Relaxed surfaces of PbYBiZrO6 (Pc)

Miller indices refer to the conventional cell with roughly a = 10.3 Å, b = 5.4 Å, c = 5.4 Å, beta = 91.8°. A slab's termination, or an adsorbate's site, needn't be the most stable one. Unless it was free, the lattice is the bulk crystal's, which may come from another functional.

A (100) slab (2 Bi, 12 O, 2 Pb, 2 Y and 2 Zr atoms), relaxed in r2SCAN+rVV10 with the first 8 atoms held:
20
Lattice="5.3929 0 0 0 5.3886 0 0 0 22.8044" pbc="T T F"
Zr 5.152 1.237 10.211
Zr 2.456 4.152 10.211
O 0.961 2.582 11.229
O 3.658 2.807 11.229
O 3.871 0.138 11.424
O 1.175 5.251 11.424
Y 2.4 1.392 12.567
Y 5.096 3.997 12.567
Pb 2.697 1.308 7.631
Pb 0.001 4.08 7.631
O 4.488 2.296 8.627
O 1.792 3.093 8.627
O 1.172 0.273 8.983
O 3.869 5.116 8.983
O 1.045 2.707 14.146
O 3.742 2.682 14.146
O 1.044 0.017 14.215
O 3.741 5.372 14.215
Bi 5.086 1.353 15.192
Bi 2.39 4.036 15.192

A (010) slab (4 Bi, 24 O, 4 Pb, 4 Y and 4 Zr atoms), relaxed in r2SCAN+rVV10:
40
Lattice="5.3929 0 0 -0.3106 10.2597 0 0 0 26.0525" pbc="T T F"
O 4.107 1.554 7.838
O 3.978 5.984 7.824
O 1.047 3.624 7.896
Pb 2.975 0.09 8.799
Y 2.402 4.858 8.924
Bi 4.809 7.391 8.935
Zr -0.039 2.528 9.033
O 1.315 1.144 9.851
O 1.122 6.529 9.925
O 3.892 3.665 10.026
O 4.011 1.103 10.595
O 1.207 3.711 10.608
O 3.757 6.458 10.556
Zr 2.576 2.432 11.417
Bi 2.259 7.485 11.64
Y 5.019 4.814 11.728
Pb -0.237 10.178 11.7
O 1.774 0.97 12.618
O 3.442 3.651 12.717
O 0.883 6.428 12.82
O 3.58 6.428 13.233
O 0.745 3.651 13.336
O 4.471 0.97 13.435
Y 2.323 4.814 14.324
Bi 4.955 7.485 14.413
Pb 2.46 10.178 14.352
Zr 5.272 2.432 14.636
O 3.904 3.711 15.444
O 1.315 1.103 15.457
O 1.06 6.458 15.497
O 1.196 3.665 16.027
O 3.819 6.529 16.127
O 4.012 1.144 16.201
Zr 2.658 2.528 17.02
Y 5.099 4.858 17.129
Bi 2.113 7.391 17.118
Pb 0.279 0.09 17.253
O 1.411 1.554 18.214
O 3.743 3.624 18.157
O 1.282 5.984 18.228

A (211) slab (8 Bi, 48 O, 8 Pb, 8 Y and 8 Zr atoms), relaxed in r2SCAN+rVV10 with the first 38 atoms held:
80
Lattice="7.6237 0 0 -0.2257 12.9143 0 0 0 26.5642" pbc="T T F"
O 7.062 7.261 10.886
O 2.662 1.181 10.995
O 6.444 1.228 11.043
O 2.331 7.535 11.133
O 0.514 10.719 11.057
Y 6.21 11.72 11.63
Y 2.461 11.758 11.579
Bi 0.74 2.043 11.655
Bi 4.551 2.043 11.655
Zr 0.643 8.733 11.657
Pb 2.672 5.409 11.79
Pb 6.425 5.373 11.836
Zr 4.299 8.638 11.781
O 6.1 9.509 12.319
O 4.611 6.605 12.35
O 2.616 9.679 12.417
O 4.552 0.013 12.523
O 0.75 0.084 12.539
O 0.771 5.754 12.858
O 0.543 8.449 13.707
O 3.253 4.946 13.915
O 6.251 11.78 14.023
O 4.329 8.404 14.085
O 2.409 11.827 14.071
O 6.146 5.22 14.161
Y 6.276 9.443 14.608
Zr 4.458 6.418 14.685
Y 2.401 9.405 14.658
Bi 0.517 12.642 14.684
Bi 4.329 12.643 14.683
Pb 6.487 3.094 14.818
Zr 0.49 6.323 14.81
Pb 2.616 3.058 14.865
O 2.291 7.194 15.347
O 0.802 4.289 15.379
O 6.431 7.364 15.445
O 0.518 10.612 15.551
O 4.339 10.683 15.568
O 2.659 3.234 7.583
O 6.468 3.274 7.606
O 3.204 9.683 7.772
O 0.506 12.877 7.803
O 4.378 12.82 7.959
O 6.28 9.962 8.073
Bi 0.774 4.04 8.319
Bi 4.543 4.052 8.33
Y 6.494 0.958 8.547
Y 2.642 0.826 8.555
Pb 2.673 7.775 8.667
Pb 6.503 7.783 8.675
Zr 4.458 10.848 8.696
Zr 0.405 10.972 8.872
O 0.83 8.941 9.247
O 0.754 2.298 9.411
O 4.558 2.322 9.424
O 2.299 11.76 9.373
O 6.412 11.989 9.522
O 4.609 8.278 9.77
O 4.348 10.778 10.741
O 4.595 3.444 15.863
O 4.358 6.151 16.696
O 7.09 2.507 16.879
O 0.519 6.137 16.992
O 2.44 9.489 17.02
O 2.369 2.89 17.085
O 6.229 9.522 17.059
Zr 0.647 4.182 17.629
Y 2.428 7.186 17.629
Zr 4.288 4.248 17.713
Y 6.263 7.145 17.678
Bi 0.52 10.212 17.783
Bi 4.336 10.184 17.806
O 6.199 4.859 18.223
O 2.531 5.08 18.4
O 4.342 8.223 18.487
O 0.525 8.287 18.506
Pb 2.466 1.588 18.84
Pb 6.484 1.609 18.793
O 4.467 2.631 18.996
O 0.668 2.88 19.305

A (21-1) slab (8 Bi, 48 O, 8 Pb, 8 Y and 8 Zr atoms), relaxed in r2SCAN+rVV10 with the first 37 atoms held:
80
Lattice="7.6237 0 0 -0.2137 12.6524 0 0 0 26.6123" pbc="T T F"
O 2.842 9.066 10.907
O 0.743 12.336 10.92
O 4.565 12.373 10.856
O 6.326 8.924 11.042
Zr 0.869 8.066 11.594
Pb 6.706 5.002 11.724
O 4.805 6.124 11.701
Zr 4.525 8.157 11.721
Bi 0.96 1.67 11.816
Bi 4.771 1.671 11.816
Pb 2.836 5.036 11.772
Y 2.627 11.133 11.817
Y 6.502 11.096 11.766
O 6.664 0.849 12.42
O 2.882 0.789 12.451
O 0.769 9.946 12.458
O 2.556 7.218 12.589
O 4.555 10.295 12.61
O 7.288 6.903 12.78
O 4.837 8.115 13.832
O 0.97 1.951 13.947
O 4.772 1.914 14.011
O 6.657 11.297 13.998
O 2.517 11.154 14.133
Zr 4.684 10.296 14.685
Pb 2.898 7.232 14.815
O 0.996 8.355 14.792
Zr 0.716 10.388 14.812
Y 2.907 0.674 14.857
Y 6.656 0.711 14.908
Bi 0.962 3.901 14.907
Bi 4.775 3.901 14.907
Pb 6.651 7.267 14.863
O 6.697 3.02 15.542
O 2.855 3.08 15.511
O 4.584 12.176 15.549
O 6.371 9.448 15.68
O 4.712 4.436 7.194
O 0.887 4.271 7.728
O 0.756 10.063 7.847
O 6.568 6.875 7.867
O 4.556 10.043 7.927
Pb 2.893 3.275 7.969
Pb 6.508 3.275 8.001
O 2.588 6.681 8.046
Zr 4.655 5.973 8.638
Bi 0.746 11.97 8.631
Zr 0.687 6.135 8.664
Y 2.696 8.953 8.691
Y 6.432 8.982 8.747
Bi 4.557 11.992 8.67
O 6.476 11.242 9.385
O 2.64 11.284 9.358
O 6.368 4.899 9.485
O 4.574 7.78 9.48
O 0.742 8.067 9.554
O 3.5 4.535 9.676
O 1.005 5.799 10.685
O 0.751 12.513 15.659
O 3.499 9.107 15.857
O 1.064 10.323 16.881
O 3.085 0.933 16.966
O 6.546 0.725 17.125
O 0.964 4.248 17.109
O 4.797 4.183 17.091
Zr 4.47 12.586 17.749
Zr 0.889 12.445 17.789
O 4.855 10.591 17.872
Y 6.689 2.681 17.99
Y 2.91 2.798 17.993
Pb 2.869 9.547 18.042
Pb 6.767 9.523 18.01
Bi 0.955 5.892 18.338
Bi 4.811 5.886 18.272
O 1.023 1.817 18.529
O 2.661 11.728 18.61
O 4.776 1.848 18.757
O 7.276 11.438 18.891
O 6.673 5.041 19.002
O 2.907 5.083 18.971
